Relaxed structures: Si0.78125Ge0.21875/Ge0.9375Sn0.0625 on Si0.5Ge0.5(001)

Each layer is strained to the substrate's lattice, and an alloy is one quasirandom cell.

A superlattice of the two layers (Ge55Si39Sn2), relaxed in r2SCAN:
96
Lattice="7.8362 0 0 0 7.8362 0 0 0 33.7724" pbc="T T T"
Si 3.932 0.004 0.676
Ge 3.927 3.916 0.674
Si 7.831 3.927 0.698
Si 7.825 7.829 0.688
Si 1.959 0.021 1.992
Si 1.942 3.9 2.031
Si 5.88 7.832 2.037
Si 5.898 3.925 2.06
Si 1.954 1.947 3.366
Si 5.885 1.954 3.382
Ge 1.96 5.893 3.382
Si 5.879 5.885 3.4
Si 3.915 1.931 4.703
Si 0.006 1.952 4.726
Si 3.938 5.907 4.75
Si 7.819 5.886 4.756
Si 3.921 0.015 6.099
Si 7.835 0.008 6.088
Si 0.023 3.913 6.068
Ge 3.894 3.905 6.079
Si 1.95 0.023 7.431
Si 5.887 0.027 7.437
Si 1.928 3.897 7.457
Ge 5.91 3.893 7.464
Si 5.911 1.926 8.823
Si 1.924 1.952 8.798
Ge 1.949 5.886 8.822
Ge 5.885 5.914 8.849
Si 0.002 1.947 10.188
Ge 3.915 1.929 10.156
Si 0.006 5.887 10.238
Si 3.911 5.905 10.209
Si 7.833 3.905 11.545
Si 0.005 0.011 11.561
Ge 3.92 3.931 11.569
Si 3.912 7.824 11.571
Si 1.955 0.026 12.903
Si 5.88 0.002 12.902
Si 1.928 3.89 12.912
Si 5.908 3.914 12.928
Si 5.881 1.95 14.259
Si 1.953 1.955 14.271
Ge 1.946 5.878 14.269
Si 5.888 5.884 14.254
Si 7.829 1.948 15.61
Si 3.923 1.955 15.597
Si 3.948 5.878 15.605
Si 7.803 5.886 15.634
Ge 7.829 0.003 17.02
Ge 3.936 3.919 16.977
Ge 7.816 3.912 16.99
Ge 3.924 7.832 16.993
Ge 1.964 3.922 18.394
Ge 1.967 7.829 18.449
Ge 5.867 0.001 18.464
Ge 5.87 3.915 18.458
Ge 1.973 1.986 19.846
Ge 5.861 1.96 19.901
Ge 1.959 5.846 19.868
Ge 5.873 5.874 19.908
Ge 0.021 1.98 21.282
Ge 3.895 1.979 21.338
Ge 0.016 5.853 21.334
Ge 3.897 5.852 21.339
Ge 0.079 0.026 22.696
Ge 3.829 7.835 22.737
Ge 0.001 3.886 22.789
Ge 3.916 3.915 22.829
Ge 1.934 0.026 24.241
Sn 5.891 0.019 24.262
Ge 1.94 3.898 24.256
Ge 5.895 3.886 24.268
Ge 1.879 5.882 25.648
Ge 1.958 1.962 25.747
Ge 5.973 5.78 25.747
Ge 5.871 2.042 25.845
Ge 0.021 1.981 27.236
Ge 0.034 5.855 27.222
Sn 3.898 5.864 27.233
Ge 3.892 1.983 27.257
Ge 0.005 -0.001 28.656
Ge 0.034 3.92 28.707
Ge 3.918 0.087 28.762
Ge 3.889 3.841 28.8
Ge 5.91 0.017 30.147
Ge 1.931 0.02 30.158
Ge 1.938 3.9 30.219
Ge 5.901 3.906 30.156
Ge 1.927 1.944 31.646
Ge 5.914 1.959 31.608
Ge 1.953 5.894 31.607
Ge 5.886 5.882 31.584
Ge 3.934 1.928 33.026
Ge 3.926 5.91 33.032
Ge 7.824 1.96 33.103
Ge 7.831 5.88 33.061
